Relaxed structures from a DFT study of these cases:
- MoO2Cl2 adsorbed on a full inhibitor layer of acetylacetone (enol) (bound by Hacac + OH* → C5H7O2* + H2O; 2.0 per nm²) on amorphous TiO2 with 4.1 OH per nm²
- the reaction O-H* + MoO2Cl2 → O-MoO2Cl* + HCl at a full inhibitor layer of acetylacetone (enol) (bound by Hacac + OH* → C5H7O2* + H2O; 2.0 per nm²) on amorphous TiO2 with 4.1 OH per nm²
- the reaction [C5H7O2]* + MoO2Cl2 → Cl* + [C5H7O2]MoO2Cl* at a full inhibitor layer of acetylacetone (enol) (bound by Hacac + OH* → C5H7O2* + H2O; 2.0 per nm²) on amorphous TiO2 with 4.1 OH per nm²
- MoO2Cl2 adsorbed on a full inhibitor layer of acetylacetone (enol) (bound by Hacac + OH* → C5H7O2* + H2O; 2.0 per nm²), less one molecule per cell, on amorphous TiO2 with 4.1 OH per nm²
- the reaction O-H* + MoO2Cl2 → O-MoO2Cl* + HCl at a full inhibitor layer of acetylacetone (enol) (bound by Hacac + OH* → C5H7O2* + H2O; 2.0 per nm²), less one molecule per cell, on amorphous TiO2 with 4.1 OH per nm²
- the reaction [C5H7O2]* + MoO2Cl2 → Cl* + [C5H7O2]MoO2Cl* at a full inhibitor layer of acetylacetone (enol) (bound by Hacac + OH* → C5H7O2* + H2O; 2.0 per nm²), less one molecule per cell, on amorphous TiO2 with 4.1 OH per nm²

They can include metastable forms and reference structures, such as a clean host or a free molecule. Learned potentials proposed many of the starting structures, and made any amorphous part.

A slab (C10ClH17MoO79Ti36), relaxed in r2SCAN+rVV10 with the first 47 atoms held:
144
Lattice="13 0 0 -6.5 11.2583 0 0 0 27.5" pbc="T T F"
O 7.145 3.862 6
O -3.152 5.491 6.403
O 4.19 3.112 6.476
O 3.922 0.177 6.751
Ti 8.773 4.061 6.781
O -2.293 8.465 6.923
O 9.6 2.466 7.042
Ti 5.65 3.967 7.069
Ti -2.344 6.75 7.476
Ti 3.905 1.723 7.724
O 5.365 5.664 7.66
Ti -2.189 10.043 7.885
O -0.652 6.258 7.987
Ti 9.406 1.253 8.396
O 8.118 4.448 8.43
O 4.618 8.38 8.356
O 4.009 11.092 8.418
O 5.609 2.754 8.466
O 7.615 0.843 8.588
O 2.293 1.978 8.579
O -0.467 9.516 8.633
O -3.709 9.711 8.83
Ti 5.281 6.845 9.042
O 4.681 0.531 9.054
O -3.212 6.684 9.059
O 7.301 7.459 9.077
O 1.489 4.777 9.332
O 6.505 10.214 9.357
Ti 4.756 9.804 9.48
Ti 6.247 1.338 9.596
Ti 8.244 5.801 9.605
Ti 0.101 5.889 9.558
Ti -5.105 9.102 9.731
O 9.809 2.031 9.945
O 3.756 6.204 9.909
Ti 1.299 1.832 10.098
Ti 0.307 9.35 10.187
O 2.165 9.78 10.227
O -0.526 1.768 10.281
O 6.402 5.481 10.282
O 0.693 7.411 10.531
Ti 2.87 4.807 10.566
O -1.097 5.112 10.661
O 4.293 3.589 10.766
O 5.373 8.192 10.752
O -0.17 11.157 10.923
O 1.778 0.325 10.963
O 6.793 2.541 11.128
Ti 10.977 1.441 11.207
O 8.891 5.039 11.159
O -1.392 9.009 11.242
O 1.81 3.088 11.329
O 4.396 10.747 11.263
Ti 5.818 4.227 11.417
O -4.415 8.872 11.471
Ti -2.455 4.984 11.828
Ti 2.68 10.122 11.957
O 10.71 3.091 12.148
O 1.928 5.513 12.102
O 8.838 0.763 12.181
O 4.642 5.552 12.26
Ti 1.515 7.303 12.297
O 3.115 8.12 12.275
Ti -2.812 8.645 12.316
Ti 5.082 7.475 12.355
O 0.939 9.351 12.414
O -2.46 6.813 12.48
Ti 2.126 0.046 12.743
Ti 7.537 1.852 12.744
Ti -0.704 10.432 12.665
O -2.67 10.66 12.767
O 6.807 6.964 12.943
O 11.822 1.2 13.173
Ti 1.844 3.386 13.192
O 6.249 3.915 13.344
O 5.525 9.018 13.329
O 2.142 1.633 13.545
O 6.443 0.667 13.574
O -2.183 4.82 13.773
O -5.63 10.427 13.781
Ti -1.48 3.061 13.891
O -1.149 9.056 13.88
O 3.467 10.337 13.893
Ti 5.345 10.778 13.911
O 0.242 3.662 13.967
O 0.592 6.936 13.956
O -3.787 8.239 14.04
Ti 7.295 8.358 13.983
Ti 4.684 5.018 14.073
H 0.401 5.997 14.115
O 8.384 2.733 14.179
O 3.194 4.02 14.213
Ti -2.914 6.532 14.372
O 4.362 6.787 14.36
O 8.548 5.699 14.914
Ti 7.401 4.354 14.957
H 7.627 0.385 15.161
Ti -0.34 8.262 15.336
O 1.409 9.095 15.275
O 10.788 2.631 15.486
O 5.844 5.109 15.576
O -1.676 6.961 15.554
O 6.65 7.975 15.596
Ti 2.904 9.877 15.635
O 8.403 0.467 15.75
O 5.155 10.962 15.756
Ti 9.088 2.241 15.978
Ti 5.042 7.129 16.113
O 4.019 8.573 16.3
H 5.636 10.318 16.298
O 7.946 3.498 16.512
O -0.995 9.7 16.476
H 2.384 3.354 16.646
O 3.486 5.869 16.669
O 0.393 7.491 17.09
H 1.361 4.636 17.267
H 5.741 0.919 17.393
C 2.252 4.045 17.485
C 3.447 4.944 17.536
C -0.68 10.078 17.668
O 2.845 10.269 17.72
O 9.649 1.769 17.841
H 4.223 0.202 17.901
O 5.701 6.654 17.899
C 5.303 0.167 18.056
C 0.616 8.062 18.196
H 2.12 3.469 18.4
C 4.461 4.74 18.487
C 0.091 9.325 18.534
C 5.535 5.609 18.628
Mo 9.943 0.276 18.742
H 2.529 7.393 18.749
H 5.542 0.417 19.087
H 7.498 5.054 19.139
H 4.373 3.91 19.173
H 1.235 6.299 19.222
C 1.514 7.35 19.156
Cl 5.639 11.203 19.204
H 0.326 9.735 19.506
C 6.59 5.376 19.658
H 1.508 7.806 20.144
O 9.037 0.267 20.166
H 6.823 6.31 20.169
H 6.305 4.611 20.378

A slab (C10Cl2H18MoO79Ti36), relaxed in r2SCAN+rVV10 with the first 47 atoms held:
146
Lattice="13 0 0 -6.5 11.2583 0 0 0 27.5" pbc="T T F"
O 7.145 3.862 6
O -3.152 5.491 6.403
O 4.19 3.112 6.476
O 3.922 0.177 6.751
Ti 8.773 4.061 6.781
O -2.293 8.465 6.923
O 9.6 2.466 7.042
Ti 5.65 3.967 7.069
Ti -2.344 6.75 7.476
Ti 3.905 1.723 7.724
O 5.365 5.664 7.66
Ti -2.189 10.043 7.885
O -0.652 6.258 7.987
Ti 9.406 1.253 8.396
O 8.118 4.448 8.43
O 4.618 8.38 8.356
O 4.009 11.092 8.418
O 5.609 2.754 8.466
O 7.615 0.843 8.588
O 2.293 1.978 8.579
O -0.467 9.516 8.633
O -3.709 9.711 8.83
Ti 5.281 6.845 9.042
O 4.681 0.531 9.054
O -3.212 6.684 9.059
O 7.301 7.459 9.077
O 1.489 4.777 9.332
O 6.505 10.214 9.357
Ti 4.756 9.804 9.48
Ti 6.247 1.338 9.596
Ti 8.244 5.801 9.605
Ti 0.101 5.889 9.558
Ti -5.105 9.102 9.731
O 9.809 2.031 9.945
O 3.756 6.204 9.909
Ti 1.299 1.832 10.098
Ti 0.307 9.35 10.187
O 2.165 9.78 10.227
O -0.526 1.768 10.281
O 6.402 5.481 10.282
O 0.693 7.411 10.531
Ti 2.87 4.807 10.566
O -1.097 5.112 10.661
O 4.293 3.589 10.766
O 5.373 8.192 10.752
O -0.17 11.157 10.923
O 1.778 0.325 10.963
O 6.769 2.572 11.1
O 8.891 5.024 11.149
Ti 10.989 1.423 11.196
O -1.403 8.983 11.222
O 1.805 3.083 11.344
O 4.392 10.726 11.267
Ti 5.795 4.266 11.45
O -4.402 8.777 11.437
Ti -2.459 4.938 11.823
Ti 2.679 10.105 11.948
O 1.947 5.521 12.094
O 8.78 0.701 12.152
O 10.681 3.05 12.155
O 4.67 5.601 12.349
Ti 1.5 7.297 12.307
O 3.121 8.123 12.348
Ti -2.817 8.578 12.309
Ti 5.064 7.516 12.366
O 0.937 9.334 12.408
O -2.473 6.758 12.492
Ti -0.75 10.371 12.643
Ti 2.168 0.095 12.732
Ti 7.447 1.777 12.665
O -2.691 10.606 12.733
O 6.817 6.998 12.958
O 11.906 1.204 13.087
Ti 1.867 3.399 13.218
O 6.243 3.914 13.372
O 5.49 9.012 13.413
O 6.26 0.683 13.493
O 2.198 1.659 13.587
O -5.577 10.366 13.624
O -2.183 4.767 13.769
O -1.178 9.005 13.841
Ti -1.47 3.011 13.887
O 0.547 6.888 13.915
Ti 5.443 10.827 13.917
O 0.255 3.653 13.965
H 0.3 5.957 14.039
O -3.816 8.164 14.035
Ti 7.311 8.375 13.955
O 3.486 10.478 13.992
O 8.312 2.588 14.112
O 3.221 4.092 14.221
Ti 4.754 5.004 14.186
Ti -2.962 6.443 14.38
O 4.482 6.824 14.552
O 8.517 5.523 14.918
H 7.09 0.315 14.965
Ti 7.404 4.16 15.045
Ti -0.363 8.235 15.338
O 1.386 8.956 15.286
O 10.713 2.473 15.39
O -1.689 6.885 15.494
O 7.853 0.322 15.577
Ti 2.727 10.053 15.595
O 5.71 11.215 15.622
O 5.859 4.868 15.7
O 6.725 8.056 15.704
Ti 9.006 1.876 15.781
Ti 4.837 7.347 16.259
O -1.071 9.767 16.318
O 4.007 8.888 16.363
H 6.014 10.695 16.409
O 8.067 3.172 16.532
O -4.297 9.821 16.504
O 9.774 0.349 16.839
H 10.737 0.383 16.942
H 10.222 4.722 17.051
H 5.601 1.041 17.181
Cl 3.213 6.018 17.153
O 0.12 7.578 17.184
O 8.778 7.061 17.264
H 4.014 0.323 17.435
Mo 7.663 8.817 17.364
C -0.875 10.213 17.508
O 6.315 9.814 17.742
C 5.051 0.305 17.775
O 6.099 7.063 17.942
C -2.883 5.27 17.992
H -2.055 5.978 18.033
C 8.822 6.008 17.981
C 0.243 8.184 18.292
C -0.195 9.503 18.489
C 7.734 5.543 18.728
C 6.437 6.034 18.661
H 5.11 0.577 18.826
H 4.843 4.646 18.797
H 10.165 4.554 18.809
H 1.949 7.365 19.221
H 7.897 4.673 19.347
C 5.372 5.347 19.447
H 0.505 6.394 19.408
C 0.873 7.42 19.411
Cl -4.481 8.854 19.529
H -0.088 9.944 19.468
H 4.638 6.068 19.802
H 5.806 4.797 20.279
H 0.698 7.888 20.377

A slab (C10Cl2H18MoO79Ti36), relaxed in r2SCAN+rVV10 with the first 47 atoms held:
146
Lattice="13 0 0 -6.5 11.2583 0 0 0 27.5" pbc="T T F"
O 7.145 3.862 6
O -3.152 5.491 6.403
O 4.19 3.112 6.476
O 3.922 0.177 6.751
Ti 8.773 4.061 6.781
O -2.293 8.465 6.923
O 9.6 2.466 7.042
Ti 5.65 3.967 7.069
Ti -2.344 6.75 7.476
Ti 3.905 1.723 7.724
O 5.365 5.664 7.66
Ti -2.189 10.043 7.885
O -0.652 6.258 7.987
Ti 9.406 1.253 8.396
O 8.118 4.448 8.43
O 4.618 8.38 8.356
O 4.009 11.092 8.418
O 5.609 2.754 8.466
O 7.615 0.843 8.588
O 2.293 1.978 8.579
O -0.467 9.516 8.633
O -3.709 9.711 8.83
Ti 5.281 6.845 9.042
O 4.681 0.531 9.054
O -3.212 6.684 9.059
O 7.301 7.459 9.077
O 1.489 4.777 9.332
O 6.505 10.214 9.357
Ti 4.756 9.804 9.48
Ti 6.247 1.338 9.596
Ti 8.244 5.801 9.605
Ti 0.101 5.889 9.558
Ti -5.105 9.102 9.731
O 9.809 2.031 9.945
O 3.756 6.204 9.909
Ti 1.299 1.832 10.098
Ti 0.307 9.35 10.187
O 2.165 9.78 10.227
O -0.526 1.768 10.281
O 6.402 5.481 10.282
O 0.693 7.411 10.531
Ti 2.87 4.807 10.566
O -1.097 5.112 10.661
O 4.293 3.589 10.766
O 5.373 8.192 10.752
O -0.17 11.157 10.923
O 1.778 0.325 10.963
O 6.768 2.572 11.101
O 8.891 5.023 11.149
Ti 10.989 1.423 11.196
O -1.404 8.983 11.217
O 1.805 3.082 11.345
O 4.392 10.727 11.267
Ti 5.795 4.266 11.45
O -4.403 8.779 11.438
Ti -2.459 4.937 11.823
Ti 2.678 10.106 11.948
O 1.947 5.521 12.094
O 8.78 0.702 12.152
O 10.681 3.05 12.156
Ti 1.499 7.297 12.308
O 3.121 8.124 12.348
Ti -2.815 8.578 12.307
O 4.669 5.601 12.35
Ti 5.063 7.515 12.365
O 0.936 9.335 12.407
O -2.474 6.758 12.49
Ti -0.751 10.373 12.64
Ti 2.167 0.093 12.732
Ti 7.448 1.778 12.666
O -2.69 10.608 12.731
O 6.815 6.995 12.959
O 11.907 1.203 13.087
Ti 1.869 3.396 13.22
O 6.244 3.914 13.372
O 5.49 9.011 13.413
O 6.261 0.683 13.492
O 2.199 1.657 13.588
O -5.578 10.365 13.624
O -2.179 4.768 13.769
O -1.183 8.999 13.83
Ti -1.468 3.011 13.887
O 0.549 6.891 13.916
Ti 5.444 10.826 13.917
O 0.258 3.651 13.966
H 0.3 5.96 14.043
O -3.817 8.163 14.034
Ti 7.311 8.373 13.954
O 3.486 10.477 13.991
O 8.314 2.59 14.112
O 3.226 4.084 14.224
Ti 4.755 5.004 14.187
Ti -2.959 6.444 14.38
O 4.478 6.822 14.554
O 8.521 5.523 14.916
H 7.094 0.318 14.959
Ti 7.406 4.162 15.045
Ti -0.367 8.243 15.335
O 1.382 8.96 15.286
O 10.714 2.475 15.39
O -1.685 6.886 15.494
O 7.855 0.326 15.573
Ti 2.726 10.055 15.595
O 5.71 11.215 15.622
O 5.86 4.87 15.7
O 6.724 8.057 15.703
Ti 9.008 1.878 15.78
Ti 4.835 7.348 16.26
O -1.083 9.796 16.283
O 4.005 8.89 16.363
H 6.014 10.695 16.409
O 8.068 3.174 16.532
O -4.295 9.82 16.503
O 9.774 0.35 16.838
H 10.737 0.383 16.942
H 5.514 1.084 17.042
H 10.228 4.731 17.046
Cl 3.21 6.024 17.161
O 0.1 7.624 17.196
O 8.778 7.061 17.262
H 3.972 0.332 17.43
Mo 7.663 8.817 17.363
C -0.879 10.271 17.46
C 5.029 0.36 17.703
O 6.316 9.816 17.741
O 6.1 7.065 17.943
C -2.883 5.27 17.992
H -2.055 5.977 18.044
C 8.822 6.008 17.981
C 0.246 8.262 18.284
C -0.182 9.588 18.449
H 5.143 0.681 18.736
C 7.735 5.544 18.728
C 6.438 6.037 18.663
H 10.161 4.546 18.803
H 4.846 4.646 18.807
H 1.964 7.47 19.211
H 7.897 4.675 19.348
H 0.525 6.5 19.44
C 0.891 7.527 19.413
H -0.061 10.055 19.416
C 5.374 5.353 19.452
Cl -4.479 8.854 19.527
H 4.638 6.074 19.803
H 5.809 4.808 20.288
H 0.727 8.018 20.369

A slab (C10ClH17MoO79Ti36), relaxed in r2SCAN+rVV10 with the first 47 atoms held:
144
Lattice="13 0 0 -6.5 11.2583 0 0 0 27.5" pbc="T T F"
O 7.145 3.862 6
O -3.152 5.491 6.403
O 4.19 3.112 6.476
O 3.922 0.177 6.751
Ti 8.773 4.061 6.781
O -2.293 8.465 6.923
O 9.6 2.466 7.042
Ti 5.65 3.967 7.069
Ti -2.344 6.75 7.476
Ti 3.905 1.723 7.724
O 5.365 5.664 7.66
Ti -2.189 10.043 7.885
O -0.652 6.258 7.987
Ti 9.406 1.253 8.396
O 8.118 4.448 8.43
O 4.618 8.38 8.356
O 4.009 11.092 8.418
O 5.609 2.754 8.466
O 7.615 0.843 8.588
O 2.293 1.978 8.579
O -0.467 9.516 8.633
O -3.709 9.711 8.83
Ti 5.281 6.845 9.042
O 4.681 0.531 9.054
O -3.212 6.684 9.059
O 7.301 7.459 9.077
O 1.489 4.777 9.332
O 6.505 10.214 9.357
Ti 4.756 9.804 9.48
Ti 6.247 1.338 9.596
Ti 8.244 5.801 9.605
Ti 0.101 5.889 9.558
Ti -5.105 9.102 9.731
O 9.809 2.031 9.945
O 3.756 6.204 9.909
Ti 1.299 1.832 10.098
Ti 0.307 9.35 10.187
O 2.165 9.78 10.227
O -0.526 1.768 10.281
O 6.402 5.481 10.282
O 0.693 7.411 10.531
Ti 2.87 4.807 10.566
O -1.097 5.112 10.661
O 4.293 3.589 10.766
O 5.373 8.192 10.752
O -0.17 11.157 10.923
O 1.778 0.325 10.963
O 6.777 2.563 11.096
Ti 10.992 1.438 11.203
O 8.894 5.031 11.154
O -1.408 8.989 11.224
O 1.804 3.085 11.344
O 4.382 10.741 11.272
Ti 5.806 4.256 11.44
O -4.398 8.777 11.436
Ti -2.46 4.957 11.833
Ti 2.67 10.119 11.947
O 1.946 5.522 12.099
O 8.773 0.718 12.172
O 10.696 3.067 12.154
O 4.669 5.584 12.33
Ti 1.498 7.302 12.308
O 3.116 8.128 12.346
Ti -2.816 8.587 12.321
Ti 5.063 7.5 12.357
O 0.928 9.337 12.4
O -2.467 6.767 12.514
Ti -0.749 10.393 12.635
Ti 2.167 0.111 12.736
Ti 7.458 1.819 12.69
O -2.686 10.632 12.731
O 6.804 6.989 13.004
O 11.918 1.224 13.11
Ti 1.863 3.42 13.214
O 6.293 3.923 13.339
O 5.5 9.035 13.326
O 6.277 0.704 13.494
O 2.173 1.678 13.596
O -5.555 10.373 13.643
O -2.252 4.761 13.795
O -1.2 9.013 13.832
Ti -1.46 3.021 13.889
O 0.545 6.891 13.924
Ti 5.405 10.807 13.901
O 0.253 3.708 13.958
H 0.317 5.954 14.047
O -3.835 8.177 14.041
Ti 7.292 8.389 13.979
O 3.473 10.475 14.003
O 8.348 2.625 14.141
O 3.226 4.094 14.23
Ti 4.768 4.998 14.165
Ti -2.98 6.452 14.409
O 4.499 6.819 14.51
H 7.108 0.381 14.983
O 8.472 5.639 15.023
Ti 7.439 4.192 15.063
O 1.326 9.05 15.21
Ti -0.383 8.24 15.317
O 10.769 2.45 15.399
O -1.72 6.91 15.538
O 7.858 0.389 15.611
Ti 2.683 10.093 15.611
O 5.71 10.879 15.635
O 5.835 4.756 15.677
O 6.557 8.346 15.714
Ti 9.047 1.924 15.812
Ti 4.803 7.436 16.213
O -1.074 9.726 16.368
O 3.823 8.876 16.494
O 8.124 3.239 16.556
O -4.3 9.832 16.586
H 2.268 3.599 16.739
O 9.809 0.384 16.837
O 3.398 6.12 16.754
H 10.774 0.404 16.934
Mo 7.05 10.063 16.873
H 5.598 1.051 17.122
O 0.305 7.578 17.12
H 1.264 4.911 17.336
C -0.675 10.236 17.475
C 2.144 4.308 17.565
C 3.354 5.176 17.613
H 4.137 0.236 17.669
Cl 0.677 1 17.69
C 5.218 0.297 17.817
O 5.691 6.752 17.788
C 0.649 8.274 18.123
O 6.61 9.314 18.319
C 0.242 9.607 18.312
H 2.001 3.738 18.48
C 4.389 4.94 18.523
C 5.53 5.732 18.554
H 5.446 0.606 18.835
H 2.551 7.654 18.79
H 7.49 5.045 18.864
C 1.518 7.617 19.149
H 4.304 4.113 19.212
H 0.54 10.11 19.221
H 1.241 6.569 19.258
C 6.669 5.444 19.468
H 7.022 6.373 19.919
H 1.47 8.123 20.11
H 6.409 4.718 20.234

A slab (C10Cl2H18MoO79Ti36), relaxed in r2SCAN+rVV10 with the first 47 atoms held:
146
Lattice="13 0 0 -6.5 11.2583 0 0 0 27.5" pbc="T T F"
O 7.145 3.862 6
O -3.152 5.491 6.403
O 4.19 3.112 6.476
O 3.922 0.177 6.751
Ti 8.773 4.061 6.781
O -2.293 8.465 6.923
O 9.6 2.466 7.042
Ti 5.65 3.967 7.069
Ti -2.344 6.75 7.476
Ti 3.905 1.723 7.724
O 5.365 5.664 7.66
Ti -2.189 10.043 7.885
O -0.652 6.258 7.987
Ti 9.406 1.253 8.396
O 8.118 4.448 8.43
O 4.618 8.38 8.356
O 4.009 11.092 8.418
O 5.609 2.754 8.466
O 7.615 0.843 8.588
O 2.293 1.978 8.579
O -0.467 9.516 8.633
O -3.709 9.711 8.83
Ti 5.281 6.845 9.042
O 4.681 0.531 9.054
O -3.212 6.684 9.059
O 7.301 7.459 9.077
O 1.489 4.777 9.332
O 6.505 10.214 9.357
Ti 4.756 9.804 9.48
Ti 6.247 1.338 9.596
Ti 8.244 5.801 9.605
Ti 0.101 5.889 9.558
Ti -5.105 9.102 9.731
O 9.809 2.031 9.945
O 3.756 6.204 9.909
Ti 1.299 1.832 10.098
Ti 0.307 9.35 10.187
O 2.165 9.78 10.227
O -0.526 1.768 10.281
O 6.402 5.481 10.282
O 0.693 7.411 10.531
Ti 2.87 4.807 10.566
O -1.097 5.112 10.661
O 4.293 3.589 10.766
O 5.373 8.192 10.752
O -0.17 11.157 10.923
O 1.778 0.325 10.963
O 6.783 2.566 11.072
Ti 10.991 1.44 11.202
O 8.91 5.049 11.154
O -1.398 8.966 11.23
O 1.805 3.083 11.341
O 4.393 10.733 11.267
Ti 5.805 4.248 11.433
O -4.399 8.761 11.446
Ti -2.454 4.97 11.86
Ti 2.681 10.124 11.945
O 8.771 0.704 12.14
O 1.963 5.512 12.096
O 10.695 3.073 12.156
Ti 1.516 7.304 12.296
Ti -2.806 8.564 12.322
O 4.697 5.592 12.361
Ti 5.063 7.507 12.355
O 3.133 8.124 12.362
O 0.942 9.326 12.397
O -2.462 6.757 12.588
Ti 2.192 0.126 12.726
Ti 7.43 1.777 12.662
Ti -0.741 10.359 12.652
O -2.683 10.601 12.733
O 6.834 7.031 12.894
O 11.908 1.211 13.089
Ti 1.867 3.43 13.213
O 6.251 3.825 13.319
O 5.481 9.014 13.412
O 6.269 0.672 13.504
O 2.225 1.689 13.585
O -5.575 10.392 13.58
O -2.224 4.758 13.828
Ti -1.475 3.035 13.895
O 0.595 6.878 13.907
Ti 7.331 8.415 13.864
O -1.165 9.009 13.856
Ti 5.442 10.834 13.91
O 0.26 3.675 13.952
H 0.277 5.964 14.001
O -3.808 8.188 14.044
O 3.497 10.506 13.998
O 8.34 2.523 14.121
Ti 4.773 4.952 14.184
O 3.195 4.122 14.271
Ti -3.001 6.46 14.509
O 4.571 6.771 14.613
O 8.404 5.475 14.698
H 7.125 0.324 14.985
Ti 7.418 4.067 15.001
O 1.398 8.987 15.205
Ti -0.316 8.195 15.321
O 10.764 2.422 15.394
O -1.554 6.811 15.467
O 7.864 0.327 15.623
Ti 2.732 10.057 15.597
O 5.749 11.155 15.634
O 5.818 4.632 15.67
O 6.775 8.163 15.669
Ti 9.059 1.861 15.808
Ti 4.996 7.442 16.242
O 3.956 8.856 16.376
O -1.038 9.668 16.389
H 6.092 10.589 16.358
O 8.155 3.193 16.533
O -3.92 7.076 16.528
O -4.111 9.759 16.451
O 9.81 0.332 16.86
H 10.775 0.35 16.951
H 5.504 0.968 17.049
H 2.904 3.612 17.072
O 0.363 7.544 17.135
O 3.845 6.198 17.18
Mo -4.809 8.415 17.156
C -0.64 10.186 17.493
O 6.393 6.734 17.679
H 4.16 0.136 17.82
C 5.247 0.247 17.829
H 1.92 4.769 17.946
C 4.012 5.167 17.93
C 2.862 4.222 17.981
C 0.671 8.23 18.156
Cl 6.326 9.64 18.243
C 0.265 9.562 18.343
H 8.43 5.317 18.449
C 6.347 5.695 18.441
C 5.199 4.918 18.602
H 5.579 0.621 18.795
H 2.903 3.563 18.845
H 2.507 7.43 18.823
H 5.263 4.041 19.229
C 7.599 5.328 19.156
C 1.491 7.552 19.208
Cl -3.833 8.407 19.254
H 0.547 10.063 19.257
H 1.089 6.558 19.4
H 7.513 4.357 19.637
H 7.827 6.09 19.904
H 1.528 8.124 20.132

A slab (C10Cl2H18MoO79Ti36), relaxed in r2SCAN+rVV10 with the first 47 atoms held:
146
Lattice="13 0 0 -6.5 11.2583 0 0 0 27.5" pbc="T T F"
O 7.145 3.862 6
O -3.152 5.491 6.403
O 4.19 3.112 6.476
O 3.922 0.177 6.751
Ti 8.773 4.061 6.781
O -2.293 8.465 6.923
O 9.6 2.466 7.042
Ti 5.65 3.967 7.069
Ti -2.344 6.75 7.476
Ti 3.905 1.723 7.724
O 5.365 5.664 7.66
Ti -2.189 10.043 7.885
O -0.652 6.258 7.987
Ti 9.406 1.253 8.396
O 8.118 4.448 8.43
O 4.618 8.38 8.356
O 4.009 11.092 8.418
O 5.609 2.754 8.466
O 7.615 0.843 8.588
O 2.293 1.978 8.579
O -0.467 9.516 8.633
O -3.709 9.711 8.83
Ti 5.281 6.845 9.042
O 4.681 0.531 9.054
O -3.212 6.684 9.059
O 7.301 7.459 9.077
O 1.489 4.777 9.332
O 6.505 10.214 9.357
Ti 4.756 9.804 9.48
Ti 6.247 1.338 9.596
Ti 8.244 5.801 9.605
Ti 0.101 5.889 9.558
Ti -5.105 9.102 9.731
O 9.809 2.031 9.945
O 3.756 6.204 9.909
Ti 1.299 1.832 10.098
Ti 0.307 9.35 10.187
O 2.165 9.78 10.227
O -0.526 1.768 10.281
O 6.402 5.481 10.282
O 0.693 7.411 10.531
Ti 2.87 4.807 10.566
O -1.097 5.112 10.661
O 4.293 3.589 10.766
O 5.373 8.192 10.752
O -0.17 11.157 10.923
O 1.778 0.325 10.963
O 6.783 2.566 11.073
Ti 10.991 1.439 11.202
O 8.91 5.048 11.154
O -1.399 8.966 11.23
O 1.805 3.084 11.341
O 4.393 10.732 11.268
Ti 5.805 4.248 11.433
O -4.4 8.761 11.447
Ti -2.454 4.969 11.857
Ti 2.681 10.124 11.945
O 8.771 0.706 12.141
O 1.963 5.512 12.097
O 10.695 3.073 12.156
Ti 1.515 7.305 12.296
Ti -2.807 8.565 12.322
O 4.697 5.592 12.36
Ti 5.063 7.507 12.355
O 3.132 8.125 12.361
O 0.941 9.326 12.397
O -2.461 6.757 12.586
Ti 2.192 0.126 12.726
Ti 7.431 1.78 12.663
Ti -0.74 10.36 12.651
O -2.682 10.602 12.733
O 6.834 7.03 12.898
O 11.909 1.211 13.088
Ti 1.868 3.431 13.213
O 6.252 3.828 13.32
O 5.482 9.015 13.412
O 6.27 0.673 13.504
O 2.225 1.69 13.585
O -5.574 10.392 13.581
O -2.221 4.759 13.825
Ti -1.474 3.034 13.895
O 0.592 6.878 13.906
Ti 7.331 8.416 13.865
O -1.166 9.01 13.858
Ti 5.441 10.835 13.91
O 0.261 3.675 13.953
H 0.275 5.964 13.999
O -3.807 8.187 14.044
O 3.496 10.506 13.998
O 8.341 2.527 14.121
Ti 4.773 4.955 14.183
O 3.197 4.121 14.271
Ti -2.997 6.46 14.502
O 4.566 6.775 14.606
O 8.411 5.479 14.708
H 7.124 0.329 14.981
Ti 7.419 4.072 15.002
O 1.395 8.99 15.205
Ti -0.319 8.195 15.321
O 10.763 2.424 15.394
O -1.555 6.811 15.47
O 7.863 0.33 15.622
Ti 2.729 10.058 15.597
O 5.746 11.158 15.633
O 5.821 4.643 15.67
O 6.772 8.167 15.671
Ti 9.057 1.863 15.809
Ti 4.994 7.443 16.237
O 3.954 8.857 16.375
O -1.04 9.659 16.397
O -4.116 9.766 16.445
H 6.087 10.596 16.363
O 8.152 3.195 16.533
O -3.927 7.086 16.554
O 9.809 0.335 16.859
H 10.775 0.353 16.945
H 5.418 0.937 17.002
H 2.929 3.584 17.077
O 0.376 7.536 17.132
O 3.836 6.196 17.168
Mo -4.817 8.429 17.163
C -0.619 10.185 17.489
O 6.376 6.749 17.686
C 5.272 0.244 17.834
H 1.912 4.755 17.895
C 4.001 5.171 17.923
H 4.194 0.106 17.951
C 2.857 4.218 17.968
C 0.701 8.229 18.143
Cl 6.315 9.662 18.24
C 0.304 9.566 18.324
C 6.331 5.71 18.449
H 8.411 5.321 18.452
C 5.185 4.929 18.606
H 5.693 0.666 18.744
H 2.882 3.58 18.85
H 2.571 7.538 18.828
H 5.249 4.054 19.235
C 7.583 5.345 19.163
C 1.539 7.565 19.189
H 0.606 10.074 19.228
H 1.209 6.537 19.329
Cl -3.854 8.442 19.267
H 7.494 4.379 19.654
H 7.818 6.114 19.902
H 1.513 8.101 20.135
